Relaxed structures from a DFT study of a vacancy of C next to a vacancy of Si in SiC (F-43m)

They can include metastable forms and reference structures, such as a clean host or a free molecule. Learned potentials proposed many of the starting structures, and made any amorphous part.

A periodic cell (127 C and 127 Si atoms, charge +1, net moment 1 μB), relaxed in r2SCAN:
254
Lattice="-8.7134 8.7134 8.7134 8.7134 -8.7134 8.7134 8.7134 8.7134 -8.7134" pbc="T T T"
Si 8.706 6.539 -6.527
Si 6.533 8.714 -6.534
C 7.624 5.446 -5.446
C 11.979 5.444 -5.445
C 5.445 7.625 -5.446
C 9.803 7.622 -5.447
Si 4.356 4.358 -4.357
Si 8.713 4.359 -4.352
Si 6.533 6.537 -4.355
Si 4.355 8.713 -4.355
C 3.268 3.268 -3.268
C 7.626 3.272 -3.268
C 11.982 3.267 -3.266
C 5.446 5.446 -3.268
C 9.803 5.448 -3.266
C 3.267 7.624 -3.268
C 7.623 7.626 -3.267
C 5.443 9.805 -3.266
C 3.273 11.999 -3.244
Si 4.359 2.182 -2.181
Si 8.719 2.185 -2.18
Si 13.071 2.177 -2.177
Si 2.178 4.357 -2.179
Si 6.535 4.358 -2.178
Si 10.893 4.359 -2.177
Si 4.357 6.534 -2.179
Si 8.712 6.536 -2.176
Si 2.178 8.708 -2.178
Si 6.533 8.713 -2.177
Si 4.354 10.884 -2.177
C 3.266 1.096 -1.085
C 7.634 1.101 -1.09
C 11.98 1.088 -1.089
C 1.088 3.269 -1.088
C 5.446 3.268 -1.089
C 9.805 3.271 -1.089
C 3.268 5.445 -1.09
C 7.623 5.446 -1.089
C 1.089 7.623 -1.091
C 5.445 7.624 -1.089
C 3.266 9.802 -1.087
C 7.615 9.81 -1.088
C 1.085 11.976 -1.071
C 5.418 12.002 -1.095
C 1.113 16.311 -1.094
Si 0.004 -0.004 0.009
Si 4.348 0.013 -0.003
Si 8.711 0.001 -0.002
Si 2.177 2.186 0.002
Si 6.535 2.18 0
Si 10.891 2.178 -0.002
Si 0 4.358 0
Si 4.358 4.357 0.001
Si 8.713 4.357 -0.001
Si 2.18 6.534 -0.002
Si 6.535 6.534 0.001
Si 4.356 8.708 0.001
Si 2.172 10.872 0.007
Si 6.53 10.895 0.009
Si 4.342 13.037 0.033
Si 2.148 15.238 0.036
C 7.625 -1.091 1.094
C 11.979 -1.087 1.091
C 1.091 1.086 1.088
C 5.443 1.098 1.099
C 9.801 1.09 1.09
C 14.159 1.085 1.087
C -1.088 3.265 1.088
C 3.266 3.27 1.092
C 7.625 3.269 1.091
C 11.98 3.265 1.087
C 1.092 5.446 1.086
C 5.448 5.446 1.093
C 9.802 5.445 1.088
C 3.268 7.623 1.09
C 7.623 7.624 1.09
C 1.086 9.798 1.092
C 5.443 9.804 1.09
C -1.093 11.979 1.092
C 3.249 11.975 1.095
C 1.085 14.142 1.095
C -1.087 16.334 1.089
Si 4.354 -2.179 2.186
Si 8.714 -2.18 2.179
Si 13.068 -2.177 2.179
Si 2.169 -0.003 2.178
Si 6.533 0.001 2.177
Si 10.888 0.001 2.18
Si -0.002 2.179 2.18
Si 4.354 2.185 2.183
Si 8.711 2.177 2.177
Si 13.068 2.174 2.172
Si -2.178 4.357 2.177
Si 2.177 4.359 2.179
Si 6.537 4.355 2.182
Si 10.891 4.355 2.171
Si 0.006 6.537 2.172
Si 4.357 6.533 2.18
Si 8.714 6.533 2.176
Si 2.179 8.709 2.18
Si 6.536 8.711 2.181
Si -0.002 10.89 2.18
Si 4.36 10.884 2.187
Si 2.172 13.063 2.198
C 11.98 -3.267 3.267
C 5.443 -1.091 3.265
C 9.802 -1.089 3.269
C -1.09 1.088 3.268
C 3.267 1.083 3.262
C 7.623 1.089 3.269
C 11.98 1.095 3.274
C 1.088 3.266 3.267
C 5.446 3.27 3.272
C 9.805 3.269 3.271
C 14.156 3.258 3.259
C -1.08 5.447 3.256
C 3.267 5.446 3.269
C 7.633 5.446 3.277
C 11.979 5.442 3.261
C 1.091 7.625 3.266
C 5.447 7.624 3.269
C 9.802 7.621 3.267
C -1.088 9.805 3.265
C 3.267 9.802 3.268
C 1.086 11.978 3.273
C 5.443 11.981 3.266
Si 13.062 4.36 4.344
Si -2.169 6.557 4.342
Si -4.328 8.726 4.344
Si 4.356 -4.358 4.362
Si 2.178 -2.178 4.362
Si 6.533 -2.179 4.357
Si 10.891 -2.18 4.357
Si -0.002 0.001 4.359
Si 4.355 -0.001 4.358
Si 8.711 -0.002 4.356
Si -2.181 2.18 4.356
Si 2.175 2.177 4.356
Si 6.533 2.178 4.356
Si 10.883 2.179 4.359
Si 8.717 4.348 4.361
Si -0.002 4.359 4.356
Si 4.355 4.358 4.358
Si 2.177 6.535 4.357
Si 6.536 6.534 4.36
Si 0.004 8.717 4.353
Si 4.358 8.711 4.359
Si -2.174 10.9 4.352
Si 2.179 10.89 4.361
C -3.157 5.344 5.319
C 7.623 -5.447 5.446
C 5.445 -3.268 5.446
C 9.799 -3.268 5.443
C 3.267 -1.089 5.447
C 7.623 -1.09 5.445
C 1.088 1.088 5.446
C 5.445 1.089 5.445
C 9.803 1.09 5.449
C -1.089 3.263 5.448
C 3.266 3.266 5.444
C 7.627 3.268 5.45
C 1.086 5.446 5.446
C 5.446 5.447 5.447
C -1.085 7.63 5.44
C 3.266 7.624 5.446
C 7.629 7.621 5.449
C -3.26 9.815 5.439
C 1.091 9.804 5.446
C 5.447 9.801 5.447
C 9.826 5.451 5.473
Si 8.714 -6.533 6.538
Si 6.535 -4.357 6.537
Si 4.357 -2.178 6.537
Si 8.712 -2.18 6.534
Si 2.178 0 6.537
Si 6.533 -0.002 6.534
Si 0.001 2.178 6.537
Si 4.354 2.178 6.534
Si 8.706 2.171 6.531
Si 10.861 4.321 6.545
Si -2.178 4.367 6.542
Si 2.176 4.357 6.534
Si 6.53 4.357 6.535
Si -0.002 6.538 6.532
Si 4.355 6.535 6.535
Si 8.709 6.533 6.537
Si -6.521 8.719 6.548
Si -2.169 8.728 6.513
Si 2.177 8.713 6.535
Si 6.536 8.711 6.536
C 5.448 -5.449 7.625
C 3.268 -3.266 7.625
C 7.624 -3.268 7.624
C 1.086 -1.086 7.625
C 5.446 -1.088 7.624
C 3.267 1.09 7.624
C 7.624 1.09 7.625
C 1.088 3.267 7.625
C 5.445 3.269 7.623
C -1.091 5.445 7.625
C 3.266 5.447 7.623
C 7.625 5.445 7.626
C 1.086 7.624 7.624
C 5.446 7.623 7.624
C -3.157 7.751 7.726
Si 6.537 -6.539 8.715
Si 4.358 -4.358 8.713
Si 2.178 -2.177 8.714
Si 6.535 -2.178 8.713
Si -0.003 0.002 8.716
Si 4.356 0.001 8.713
Si 8.713 -0.004 8.712
Si 2.178 2.179 8.714
Si 6.531 2.178 8.711
Si 0.002 4.357 8.713
Si 4.355 4.359 8.711
Si 8.696 4.35 8.72
Si -2.178 6.528 8.704
Si 2.176 6.536 8.713
Si 6.53 6.535 8.713
Si 4.355 8.712 8.712
C 5.446 -3.268 9.802
C 3.268 -1.089 9.803
C 7.626 -1.088 9.799
C 1.088 1.09 9.803
C 5.446 1.092 9.799
C -1.094 3.27 9.801
C 3.267 3.271 9.8
C 1.088 5.445 9.803
C 5.445 5.448 9.802
C -3.296 5.452 9.782
C -5.44 7.601 9.785
Si 4.359 -2.176 10.889
Si 2.181 0.001 10.892
Si 6.54 0.005 10.884
Si 0.001 2.177 10.893
Si 4.36 2.185 10.885
Si -2.184 4.348 10.889
Si 2.178 4.357 10.891
Si 6.531 4.359 10.892
C 5.453 -1.082 11.969
C -1.088 1.088 11.982
C 3.27 1.099 11.972
C 1.088 3.267 11.981
C 5.446 3.272 11.979
C -1.098 5.445 11.974
Si 2.192 -2.191 13.065
Si 0.004 -0.002 13.072
Si -2.177 2.176 13.073
Si 2.181 2.178 13.07
Si -0.003 4.354 13.068
C 3.183 -0.978 14.049
C 1.088 1.09 14.163
C -1.081 1.08 16.338

A periodic cell (127 C and 127 Si atoms, net moment 2 μB), relaxed in r2SCAN:
254
Lattice="-8.7134 8.7134 8.7134 8.7134 -8.7134 8.7134 8.7134 8.7134 -8.7134" pbc="T T T"
Si 6.534 8.714 -6.532
Si 4.357 4.359 -4.357
Si 8.716 4.356 -4.356
Si 6.538 6.537 -4.359
Si 4.357 8.713 -4.353
C 3.269 3.268 -3.267
C 7.621 3.268 -3.266
C 11.981 3.267 -3.268
C 5.448 5.447 -3.27
C 9.801 5.446 -3.267
C 3.266 7.623 -3.268
C 7.625 7.624 -3.269
C 5.439 9.8 -3.271
C 3.274 12.008 -3.244
Si 4.356 2.182 -2.178
Si 13.069 2.178 -2.18
Si 2.18 4.359 -2.176
Si 6.535 4.358 -2.178
Si 10.892 4.355 -2.181
Si 4.358 6.538 -2.178
Si 8.714 6.535 -2.178
Si 2.182 8.713 -2.174
Si 6.535 8.719 -2.175
Si 4.362 10.903 -2.147
C 3.265 1.089 -1.09
C 11.98 1.089 -1.089
C 1.089 3.268 -1.087
C 5.445 3.267 -1.088
C 9.799 3.265 -1.09
C 3.269 5.447 -1.087
C 7.623 5.446 -1.089
C 1.088 7.623 -1.089
C 5.446 7.625 -1.089
C 3.266 9.799 -1.09
C 1.112 12.008 -1.082
Si 4.355 0.001 -0.001
Si 8.713 -0.003 0.001
Si 13.068 0.001 0.001
Si 2.178 2.182 0
Si 6.532 2.176 0
Si 10.891 2.178 -0.001
Si -0.002 4.359 0.001
Si 4.357 4.358 0.001
Si 8.712 4.355 -0.002
Si 2.178 6.538 0.002
Si 6.535 6.537 0
Si 0.002 8.713 0.001
Si 4.36 8.718 0.004
Si 2.209 10.903 0.006
C 11.98 -1.087 1.092
C 1.09 1.086 1.087
C 5.443 1.085 1.087
C 9.803 1.092 1.089
C 14.158 1.09 1.091
C -1.09 3.268 1.091
C 3.267 3.267 1.089
C 7.623 3.265 1.089
C 11.981 3.268 1.09
C 1.086 5.447 1.092
C 5.446 5.446 1.09
C 9.802 5.444 1.089
C 3.267 7.625 1.09
C 7.625 7.622 1.09
C 1.085 9.8 1.083
C 5.451 9.795 1.096
C -1.085 11.983 1.087
C 1.112 14.153 1.063
C -1.087 16.337 1.087
C 3.201 11.896 1.175
Si 13.068 -2.178 2.179
Si 2.173 -0.008 2.172
Si 6.533 -0.009 2.177
Si 10.889 0.003 2.182
Si -0.002 2.179 2.181
Si 4.356 2.176 2.176
Si 8.712 2.176 2.178
Si 13.069 2.18 2.181
Si -2.181 4.357 2.181
Si 2.178 4.358 2.179
Si 6.533 4.355 2.177
Si 10.891 4.357 2.175
Si -0.004 6.537 2.182
Si 4.356 6.537 2.179
Si 8.711 6.535 2.174
Si -2.177 8.714 2.178
Si 2.181 8.719 2.179
Si 6.534 8.713 2.178
Si 0.008 10.893 2.177
Si 4.367 10.9 2.17
Si -2.176 13.071 2.176
Si 2.209 13.064 2.168
Si 0.008 15.253 2.172
C 3.266 -3.267 3.271
C 7.633 -3.273 3.277
C 11.98 -3.268 3.268
C 1.092 -1.092 3.264
C 5.439 -1.086 3.27
C 9.802 -1.088 3.269
C 14.159 -1.09 3.265
C -1.09 1.09 3.268
C 3.267 1.081 3.259
C 7.623 1.089 3.267
C 11.98 1.098 3.276
C -3.271 3.27 3.272
C 1.09 3.268 3.265
C 5.445 3.265 3.267
C 9.803 3.27 3.271
C -1.098 5.446 3.276
C 3.267 5.446 3.268
C 7.624 5.446 3.268
C -3.271 7.623 3.271
C 1.087 7.624 3.269
C 5.446 7.622 3.269
C -1.089 9.803 3.267
C 3.273 9.794 3.277
C -3.266 11.981 3.267
C 1.085 11.987 3.27
C -1.081 14.159 3.259
Si 8.716 -4.356 4.36
Si 2.182 -2.183 4.357
Si 6.535 -2.182 4.351
Si 10.891 -2.178 4.358
Si -0.001 0 4.357
Si 4.357 -0.003 4.357
Si 8.713 0 4.357
Si -2.18 2.18 4.366
Si 2.175 2.175 4.354
Si 6.534 2.176 4.356
Si 10.887 2.185 4.365
Si -0.001 4.356 4.36
Si 4.354 4.355 4.356
Si 8.707 4.353 4.351
Si -2.185 6.54 4.365
Si 2.178 6.535 4.358
Si 6.53 6.535 4.355
Si 0 8.713 4.357
Si 4.356 8.711 4.36
Si -2.177 10.892 4.356
Si 2.181 10.891 4.351
C 7.625 -5.447 5.449
C 5.446 -3.268 5.445
C 9.806 -3.268 5.45
C 3.266 -1.089 5.447
C 7.625 -1.088 5.446
C 1.088 1.088 5.445
C 5.445 1.092 5.447
C 9.805 1.093 5.449
C -1.087 3.274 5.443
C 3.266 3.265 5.444
C 7.626 3.27 5.447
C 1.089 5.446 5.446
C 5.445 5.444 5.447
C 9.798 5.463 5.442
C -1.094 7.621 5.449
C 3.268 7.621 5.45
C 7.619 7.627 5.443
C -3.271 9.8 5.447
C 1.087 9.802 5.446
C 5.446 9.801 5.449
C -3.295 5.439 5.47
Si 8.711 -6.53 6.536
Si 6.535 -4.356 6.533
Si 4.358 -2.179 6.533
Si 8.714 -2.178 6.535
Si 2.177 -0.001 6.535
Si 6.538 0.003 6.533
Si -0.007 2.178 6.539
Si 4.355 2.178 6.535
Si 8.721 2.185 6.531
Si 2.175 4.355 6.536
Si 6.531 4.357 6.535
Si 10.867 4.374 6.511
Si 0 6.531 6.54
Si 4.354 6.533 6.537
Si 8.696 6.542 6.528
Si -4.375 6.559 6.511
Si -2.185 8.705 6.531
Si 2.178 8.712 6.535
Si 6.53 8.715 6.536
Si -0.004 10.888 6.533
Si -2.19 4.351 6.566
C 7.624 -7.625 7.624
C 5.446 -5.447 7.624
C 3.269 -3.269 7.624
C 7.623 -3.268 7.625
C 1.092 -1.093 7.625
C 5.448 -1.087 7.624
C -1.081 1.08 7.63
C 3.267 1.089 7.625
C 7.632 1.098 7.624
C -3.183 3.182 7.559
C 1.088 3.267 7.625
C 5.445 3.268 7.625
C -1.086 5.447 7.624
C 3.266 5.444 7.626
C 7.624 5.447 7.623
C -3.295 7.601 7.631
C 1.089 7.625 7.624
C 5.445 7.624 7.626
C -1.098 9.794 7.624
Si 8.707 -8.708 8.717
Si 6.533 -6.533 8.715
Si 4.357 -4.357 8.712
Si 2.18 -2.18 8.711
Si 6.535 -2.178 8.713
Si 0.002 -0.003 8.713
Si 4.357 0.001 8.712
Si -2.187 2.187 8.725
Si 2.176 2.178 8.713
Si 6.537 2.18 8.713
Si -0.005 4.353 8.717
Si 4.354 4.356 8.714
Si 8.712 4.358 8.712
Si -2.19 6.504 8.72
Si 2.175 6.535 8.716
Si 6.531 6.535 8.714
Si -6.56 6.559 8.696
C 5.445 -3.268 9.803
C 3.269 -1.09 9.802
C 7.621 -1.09 9.803
C 1.091 1.088 9.804
C 5.447 1.09 9.803
C -1.082 3.261 9.809
C 3.267 3.267 9.804
C 1.088 5.446 9.803
C 5.445 5.445 9.803
C -5.44 7.601 9.776
C -1.087 7.628 9.797
C -3.183 5.512 9.888
Si 4.356 -2.178 10.889
Si 2.178 0.002 10.887
Si 0 2.178 10.892
Si 4.358 2.18 10.89
Si -2.187 4.346 10.884
Si 2.176 4.357 10.892
Si -4.351 6.504 10.881
Si -0.007 6.532 10.893
C 3.265 -3.266 11.981
C 1.085 -1.086 11.977
C -1.089 1.088 11.982
C 3.267 1.089 11.982
C -3.262 3.261 11.989
C 1.091 3.267 11.983
Si 4.355 -4.355 13.069
Si 2.171 -2.171 13.053
Si -0.004 0.004 13.067
Si 4.36 0.006 13.065
Si -2.179 2.178 13.071
Si 2.178 2.183 13.069
Si -4.354 4.353 13.066
C 3.25 -1.085 14.155
C 1.085 1.094 14.156
Si 2.171 0.017 15.242
C 1.084 -1.085 16.321

A periodic cell (127 C and 127 Si atoms, charge -1, net moment 1 μB), relaxed in r2SCAN:
254
Lattice="-8.7134 8.7134 8.7134 8.7134 -8.7134 8.7134 8.7134 8.7134 -8.7134" pbc="T T T"
Si 6.534 8.712 -6.534
C 7.624 5.446 -5.445
C 5.446 7.625 -5.445
C 9.803 7.622 -5.445
Si 4.353 4.358 -4.353
Si 6.534 6.539 -4.357
Si 10.891 6.534 -4.353
Si 8.71 8.714 -4.356
Si 6.522 10.894 -4.359
C 3.264 3.265 -3.265
C 7.622 3.266 -3.267
C 11.98 3.268 -3.267
C 5.444 5.448 -3.267
C 9.801 5.444 -3.266
C 3.266 7.63 -3.267
C 7.626 7.623 -3.265
C 5.453 9.802 -3.259
Si 4.355 2.177 -2.178
Si 8.713 2.178 -2.179
Si 13.07 2.178 -2.177
Si 6.533 4.359 -2.179
Si 10.89 4.355 -2.176
Si 4.353 6.544 -2.18
Si 8.711 6.535 -2.178
Si 6.527 8.719 -2.183
Si 4.304 10.936 -2.214
C 11.98 1.089 -1.089
C 1.091 3.265 -1.092
C 5.443 3.266 -1.09
C 9.8 3.266 -1.089
C 3.264 5.448 -1.091
C 7.621 5.446 -1.089
C 11.979 5.443 -1.089
C 1.089 7.63 -1.09
C 5.443 7.629 -1.089
C 3.262 9.817 -1.094
C 1.115 16.304 -1.093
Si 2.142 10.936 -0.052
Si 4.361 0.005 0.005
Si 8.718 0.001 0.002
Si 13.07 -0.001 0.002
Si 2.178 2.177 -0.001
Si 6.535 2.179 0
Si 10.892 2.179 0.004
Si 0.003 4.358 -0.003
Si 4.353 4.359 -0.003
Si 8.711 4.357 0.002
Si 13.071 4.354 0.004
Si 2.176 6.544 -0.003
Si 6.529 6.539 -0.002
Si 10.889 6.534 0.003
Si 4.342 8.73 -0.014
Si 8.707 8.718 0.001
Si 6.519 10.905 -0.003
Si 0.007 17.411 0.006
C 7.628 -1.087 1.093
C 1.092 1.082 1.087
C 5.447 1.088 1.091
C 9.802 1.088 1.087
C 14.162 1.087 1.088
C -1.079 3.267 1.081
C 3.266 3.266 1.087
C 7.621 3.265 1.087
C 11.981 3.267 1.089
C 1.089 5.448 1.088
C 5.44 5.446 1.084
C 9.801 5.445 1.088
C -1.089 7.625 1.09
C 3.267 7.629 1.087
C 7.621 7.627 1.088
C 1.097 9.802 1.097
C 5.44 9.811 1.084
C -1.108 11.991 1.109
C 3.257 12.012 1.067
C 1.097 14.15 1.086
C -1.088 16.332 1.089
Si 4.362 -2.175 2.193
Si 8.719 -2.175 2.184
Si 13.069 -2.176 2.18
Si 2.174 -0.002 2.182
Si 6.54 0.004 2.184
Si 10.896 0.003 2.181
Si -0.002 2.176 2.177
Si 4.356 2.179 2.18
Si 8.718 2.18 2.183
Si 13.071 2.179 2.189
Si 2.177 4.359 2.177
Si 6.53 4.356 2.174
Si 10.89 4.353 2.186
Si -0.001 6.539 2.178
Si 4.354 6.539 2.173
Si 8.711 6.532 2.182
Si -2.178 8.712 2.178
Si 2.173 8.719 2.172
Si 6.53 8.717 2.174
Si -0.003 10.894 2.166
Si 4.353 10.905 2.163
Si 2.175 13.07 2.179
Si 0.001 15.247 2.176
C -3.249 3.278 3.25
C 3.268 -3.267 3.271
C 7.623 -3.267 3.267
C 11.979 -3.267 3.271
C 5.449 -1.087 3.272
C 9.801 -1.087 3.269
C -1.088 1.088 3.266
C 3.267 1.086 3.266
C 7.624 1.09 3.268
C 11.974 1.082 3.257
C 1.089 3.266 3.266
C 5.442 3.265 3.265
C 9.8 3.263 3.261
C -1.089 5.446 3.268
C 3.267 5.446 3.266
C 7.612 5.441 3.256
C -3.269 7.619 3.27
C 1.091 7.623 3.27
C 5.444 7.627 3.265
C -1.091 9.802 3.27
C 3.267 9.813 3.259
C 7.623 9.801 3.267
C -3.277 11.98 3.278
C 1.088 11.982 3.267
Si 4.356 -4.356 4.36
Si 8.715 -4.357 4.359
Si 6.539 -2.175 4.363
Si 10.892 -2.171 4.359
Si 4.357 0.001 4.362
Si 8.723 0.015 4.367
Si 13.067 0.015 4.358
Si 2.177 2.178 4.357
Si 6.539 2.18 4.363
Si 10.914 2.218 4.39
Si 8.716 4.337 4.36
Si 13.038 4.327 4.375
Si -0.003 4.356 4.356
Si 4.358 4.357 4.355
Si -2.181 6.533 4.358
Si 2.178 6.535 4.355
Si 6.537 6.532 4.355
Si 10.896 6.503 4.358
Si -4.352 8.697 4.364
Si 0 8.714 4.354
Si 4.356 8.718 4.351
Si 8.713 8.701 4.357
Si -2.181 10.89 4.356
Si 2.177 10.894 4.353
Si 6.534 10.89 4.356
Si -0.001 13.069 4.355
C 9.692 5.539 5.336
C 5.447 -3.269 5.447
C 9.801 -3.266 5.445
C 3.266 -1.09 5.448
C 7.625 -1.087 5.445
C 1.087 1.089 5.447
C 5.443 1.088 5.446
C 9.802 1.099 5.446
C 12.04 3.232 5.374
C -1.091 3.269 5.446
C 3.267 3.266 5.444
C 7.617 3.263 5.444
C 1.09 5.444 5.446
C 5.444 5.445 5.445
C -1.09 7.622 5.447
C 3.268 7.627 5.443
C -3.271 9.796 5.45
C 1.089 9.803 5.445
C 5.444 9.805 5.446
C -3.271 5.437 5.455
C -5.45 7.591 5.472
C 7.618 7.627 5.452
Si 6.537 -4.357 6.537
Si 10.89 -4.355 6.534
Si 4.355 -2.18 6.538
Si 8.715 -2.171 6.536
Si 2.177 0.001 6.537
Si 6.537 0.003 6.54
Si 10.889 0.022 6.533
Si -0.004 2.181 6.535
Si 4.36 2.179 6.537
Si -2.179 4.357 6.532
Si 2.179 4.355 6.534
Si 6.542 4.353 6.534
Si -4.329 6.527 6.544
Si 0.003 6.534 6.535
Si 4.359 6.534 6.533
Si 8.714 6.503 6.54
Si -6.533 8.701 6.538
Si -2.176 8.712 6.532
Si 2.18 8.714 6.534
Si 6.532 8.71 6.535
Si 8.746 2.218 6.558
C 5.45 -5.449 7.625
C 7.627 -3.267 7.623
C 1.085 -1.087 7.625
C 5.442 -1.093 7.623
C -1.098 1.099 7.624
C 3.267 1.089 7.625
C 7.613 1.082 7.618
C -3.291 3.298 7.614
C 1.089 3.268 7.624
C 5.445 3.267 7.626
C -1.087 5.447 7.625
C 3.267 5.443 7.623
C 7.615 5.444 7.632
C -3.266 7.619 7.636
C 1.09 7.623 7.623
C 5.443 7.624 7.626
C -5.446 9.796 7.625
C -1.091 9.799 7.624
C 7.634 9.791 7.624
C 9.73 3.232 7.684
Si 6.54 -6.541 8.716
Si 6.536 -2.176 8.713
Si 4.358 -0.001 8.714
Si 8.713 0.015 8.711
Si 2.179 2.178 8.714
Si 6.545 2.179 8.715
Si 8.731 4.327 8.683
Si -4.353 4.381 8.718
Si 0.002 4.357 8.714
Si 4.36 4.354 8.715
Si -6.527 6.527 8.742
Si -2.164 6.539 8.719
Si 2.181 6.533 8.713
Si 6.534 6.526 8.712
C 5.45 -3.267 9.798
C 3.268 -1.09 9.801
C 1.088 1.092 9.801
C 5.444 1.087 9.806
C -1.093 3.271 9.801
C 3.267 3.264 9.807
C 1.09 5.445 9.804
C 5.441 5.446 9.808
C -3.268 5.461 9.803
C -5.435 7.619 9.805
C 3.265 7.62 9.799
Si 6.538 -4.361 10.886
Si 4.354 -2.187 10.891
Si 2.177 -0.004 10.89
Si -0.002 2.177 10.892
Si 4.358 2.173 10.898
Si -2.177 4.355 10.893
Si 2.18 4.356 10.895
Si 6.529 4.353 10.896
C 3.274 -3.269 11.973
C 1.094 -1.086 11.975
C 3.267 1.077 11.991
C -3.27 3.271 11.978
C 1.089 3.264 11.983
Si 2.178 2.172 13.074
C 1.092 1.078 14.163
C -1.088 3.264 14.16
Si 0.003 2.172 15.249
